Relaxed structures from a DFT study of an adlayer of atomic O on Ru(10-11)

They can include metastable forms and reference structures, such as a clean host or a free molecule. Learned potentials proposed many of the starting structures, and made any amorphous part.

A slab (O16Ru56), relaxed in rev-vdW-DF2 with the first 28 atoms held:
72
Lattice="9.7555 0 0 -4.8777 9.4871 0 0 0 22.5" pbc="T T F"
Ru 3.493 0 6
Ru 8.371 1.355 6
Ru 3.493 2.711 6
Ru -1.385 4.066 6
Ru 3.493 5.421 6
Ru -1.385 6.777 6
Ru 3.493 8.132 6
Ru 0.866 0 6.343
Ru 5.743 1.355 6.343
Ru 0.866 2.711 6.343
Ru 5.744 4.066 6.343
Ru 0.866 5.421 6.343
Ru 5.744 6.777 6.343
Ru 0.866 8.132 6.343
Ru 7.241 0 8.058
Ru 2.363 1.355 8.058
Ru 7.241 2.711 8.058
Ru 2.363 4.066 8.058
Ru -2.515 5.421 8.058
Ru 2.363 6.777 8.058
Ru -2.515 8.132 8.058
Ru 4.614 0 8.401
Ru -0.264 1.355 8.401
Ru 4.614 2.711 8.401
Ru -0.264 4.066 8.401
Ru 4.614 5.421 8.401
Ru -0.264 6.777 8.401
Ru 4.614 8.132 8.401
Ru 6.147 1.379 10.094
Ru 1.256 2.725 10.135
Ru 6.093 4.076 10.1
Ru 6.08 6.769 10.122
Ru 1.249 8.16 10.112
Ru -3.678 9.444 10.117
Ru 1.235 5.437 10.189
Ru 8.376 0.017 10.415
Ru 3.461 1.317 10.449
Ru -1.361 2.731 10.433
Ru -1.416 5.388 10.395
Ru -1.414 8.091 10.412
Ru 3.471 4.074 10.495
Ru 3.487 6.773 10.482
Ru 0.216 1.304 12.048
Ru 5.106 0.137 12.084
Ru -0.028 6.809 12.15
Ru 4.813 8.136 12.196
Ru 5.092 2.697 12.32
Ru 5.114 5.42 12.301
Ru 7.313 4.093 12.375
Ru 0.029 4.175 12.361
O -1.972 7.563 12.428
O 3.213 0.58 12.464
Ru 7.489 1.342 12.482
Ru 2.206 2.803 12.611
Ru 2.291 8.067 12.625
Ru 2.268 5.442 12.67
O -1.314 2.879 13.467
O 0.429 8.225 13.454
O 3.584 9.309 13.472
O 5.836 1.293 13.56
O 5.824 3.992 13.592
O 1.23 1.276 13.682
O 3.711 2.704 13.682
O 3.88 5.312 13.693
O -0.691 5.66 13.667
O 1.386 4.08 13.829
Ru -2.584 9.012 13.752
O 5.814 7.636 13.886
Ru -2.577 6.197 13.985
O 2.328 6.859 14.036
O -2.085 9.34 15.328
O -2.784 5.554 15.523

A slab (O16Ru56), relaxed in rev-vdW-DF2 with the first 28 atoms held:
72
Lattice="9.7555 0 0 -4.8777 9.4871 0 0 0 22.5" pbc="T T F"
Ru 3.493 0 6
Ru 8.371 1.355 6
Ru 3.493 2.711 6
Ru -1.385 4.066 6
Ru 3.493 5.421 6
Ru -1.385 6.777 6
Ru 3.493 8.132 6
Ru 0.866 0 6.343
Ru 5.743 1.355 6.343
Ru 0.866 2.711 6.343
Ru 5.744 4.066 6.343
Ru 0.866 5.421 6.343
Ru 5.744 6.777 6.343
Ru 0.866 8.132 6.343
Ru 7.241 0 8.058
Ru 2.363 1.355 8.058
Ru 7.241 2.711 8.058
Ru 2.363 4.066 8.058
Ru -2.515 5.421 8.058
Ru 2.363 6.777 8.058
Ru -2.515 8.132 8.058
Ru 4.614 0 8.401
Ru -0.264 1.355 8.401
Ru 4.614 2.711 8.401
Ru -0.264 4.066 8.401
Ru 4.614 5.421 8.401
Ru -0.264 6.777 8.401
Ru 4.614 8.132 8.401
Ru 6.102 1.363 10.087
Ru 1.179 2.714 10.148
Ru 6.091 4.07 10.133
Ru 1.206 5.431 10.068
Ru 6.084 6.778 10.118
Ru -3.667 9.475 10.117
Ru 1.217 8.114 10.165
Ru 8.355 0.017 10.431
Ru 8.347 2.718 10.447
Ru -1.414 5.403 10.406
Ru 3.482 6.757 10.427
Ru -1.417 8.179 10.44
Ru 3.542 1.366 10.505
Ru 3.487 4.061 10.486
O 2.573 2.713 11.61
Ru 5.127 0.02 12.062
Ru 0.112 1.407 12.065
Ru 4.941 8.258 12.143
Ru 5.172 2.666 12.243
Ru -0.03 3.973 12.241
Ru 4.786 5.408 12.332
Ru -0.202 6.791 12.272
Ru 7.192 4.32 12.545
Ru 2.131 5.637 12.464
Ru -2.786 6.868 12.609
Ru -2.31 9.368 12.735
Ru 7.484 1.336 12.827
Ru 2.397 8.137 12.77
O 1.509 1.322 13.539
O 3.905 1.315 13.54
O -0.732 2.464 13.501
O 1.554 4.064 13.544
O -0.934 5.195 13.477
O 3.585 6.512 13.515
O 3.772 9.305 13.513
O 4.157 3.8 13.59
O -1.29 7.857 13.556
O 6.176 0.036 13.719
O 6.5 2.737 13.724
O 1.182 6.856 13.696
O 6.183 5.472 13.779
O -3.68 8.205 13.752
Ru 2.714 2.712 14.185
O 2.62 2.718 15.85

A slab (O16Ru56), relaxed in rev-vdW-DF2 with the first 28 atoms held:
72
Lattice="9.7555 0 0 -4.8777 9.4871 0 0 0 22.5" pbc="T T F"
Ru 3.493 0 6
Ru 8.371 1.355 6
Ru 3.493 2.711 6
Ru -1.385 4.066 6
Ru 3.493 5.421 6
Ru -1.385 6.777 6
Ru 3.493 8.132 6
Ru 0.866 0 6.343
Ru 5.743 1.355 6.343
Ru 0.866 2.711 6.343
Ru 5.744 4.066 6.343
Ru 0.866 5.421 6.343
Ru 5.744 6.777 6.343
Ru 0.866 8.132 6.343
Ru 7.241 0 8.058
Ru 2.363 1.355 8.058
Ru 7.241 2.711 8.058
Ru 2.363 4.066 8.058
Ru -2.515 5.421 8.058
Ru 2.363 6.777 8.058
Ru -2.515 8.132 8.058
Ru 4.614 0 8.401
Ru -0.264 1.355 8.401
Ru 4.614 2.711 8.401
Ru -0.264 4.066 8.401
Ru 4.614 5.421 8.401
Ru -0.264 6.777 8.401
Ru 4.614 8.132 8.401
Ru 1.252 2.761 10.1
Ru 6.098 4.058 10.065
Ru 6.117 6.732 10.122
Ru 1.209 8.15 10.111
Ru -3.676 9.473 10.081
Ru 6.107 1.374 10.151
Ru 1.23 5.422 10.152
Ru 8.364 0.003 10.419
Ru 8.353 2.704 10.439
Ru -1.389 8.084 10.421
Ru 3.536 1.315 10.456
Ru 3.497 4.091 10.477
Ru -1.385 5.372 10.45
Ru 3.505 6.807 10.484
O -2.898 7.632 11.791
O 2.333 0.86 11.985
Ru 0.182 1.333 11.997
Ru 0.119 6.783 12.179
Ru 0.203 9.458 12.229
Ru -0.096 4.087 12.336
Ru 4.97 5.384 12.258
Ru 7.115 4.056 12.43
Ru 2.32 8.056 12.407
Ru 4.903 8.298 12.392
Ru 7.461 1.32 12.485
Ru 4.925 2.538 12.469
Ru 2.156 2.818 12.619
Ru 2.411 5.529 12.729
O -1.482 2.908 13.526
O -0.797 5.579 13.508
Ru -2.477 6.506 13.451
O 3.464 9.204 13.496
O 5.859 1.186 13.636
O 3.948 6.249 13.64
O -1.061 8.825 13.633
O 5.552 4.021 13.652
O 0.998 1.612 13.833
O 1.438 4.202 13.751
O 1.396 6.97 13.751
O 3.503 2.135 13.867
O -3.591 8.467 13.933
Ru 2.48 0.419 14.354
O -2.91 6.295 15.063
O 2.583 0.456 16.019

A slab (O16Ru56), relaxed in rev-vdW-DF2 with the first 28 atoms held:
72
Lattice="9.7555 0 0 -4.8777 9.4871 0 0 0 22.5" pbc="T T F"
Ru 3.493 0 6
Ru 8.371 1.355 6
Ru 3.493 2.711 6
Ru -1.385 4.066 6
Ru 3.493 5.421 6
Ru -1.385 6.777 6
Ru 3.493 8.132 6
Ru 0.866 0 6.343
Ru 5.743 1.355 6.343
Ru 0.866 2.711 6.343
Ru 5.744 4.066 6.343
Ru 0.866 5.421 6.343
Ru 5.744 6.777 6.343
Ru 0.866 8.132 6.343
Ru 7.241 0 8.058
Ru 2.363 1.355 8.058
Ru 7.241 2.711 8.058
Ru 2.363 4.066 8.058
Ru -2.515 5.421 8.058
Ru 2.363 6.777 8.058
Ru -2.515 8.132 8.058
Ru 4.614 0 8.401
Ru -0.264 1.355 8.401
Ru 4.614 2.711 8.401
Ru -0.264 4.066 8.401
Ru 4.614 5.421 8.401
Ru -0.264 6.777 8.401
Ru 4.614 8.132 8.401
Ru 1.207 0.026 10.09
Ru 1.271 2.752 10.078
Ru 6.088 4.076 10.106
Ru 6.116 6.777 10.141
Ru 1.232 8.152 10.111
Ru 6.096 1.345 10.167
Ru 1.241 5.446 10.164
Ru 3.475 1.369 10.441
Ru -1.369 2.722 10.418
Ru -1.406 5.375 10.418
Ru -1.402 8.135 10.412
Ru 3.506 9.484 10.446
Ru 3.504 4.089 10.534
Ru 3.47 6.793 10.475
O -2.844 7.629 11.824
Ru 0.221 1.401 11.971
Ru 0.029 6.795 12.134
Ru 0.059 4.146 12.31
Ru 5.04 8.375 12.316
Ru 0.084 9.481 12.264
Ru 5.092 2.559 12.37
Ru 7.31 3.998 12.393
Ru 7.496 1.291 12.484
Ru 2.256 2.805 12.482
Ru 5.056 5.244 12.502
Ru 2.378 8.074 12.552
Ru 2.365 5.378 12.697
O -1.28 2.815 13.444
Ru -2.397 6.332 13.388
O -1.532 9.392 13.415
O 0.633 8.073 13.512
O 3.62 9.269 13.501
O 5.878 1.2 13.61
O 3.669 2.46 13.634
O -0.533 5.624 13.578
O 5.368 6.891 13.574
O 1.136 1.438 13.694
O 5.89 3.864 13.692
O 1.377 4.052 13.795
O 3.795 4.875 13.838
O 2.66 6.845 13.918
Ru -3.072 9.284 14.305
O -2.435 6.233 15.082
O -3.596 8.777 15.798
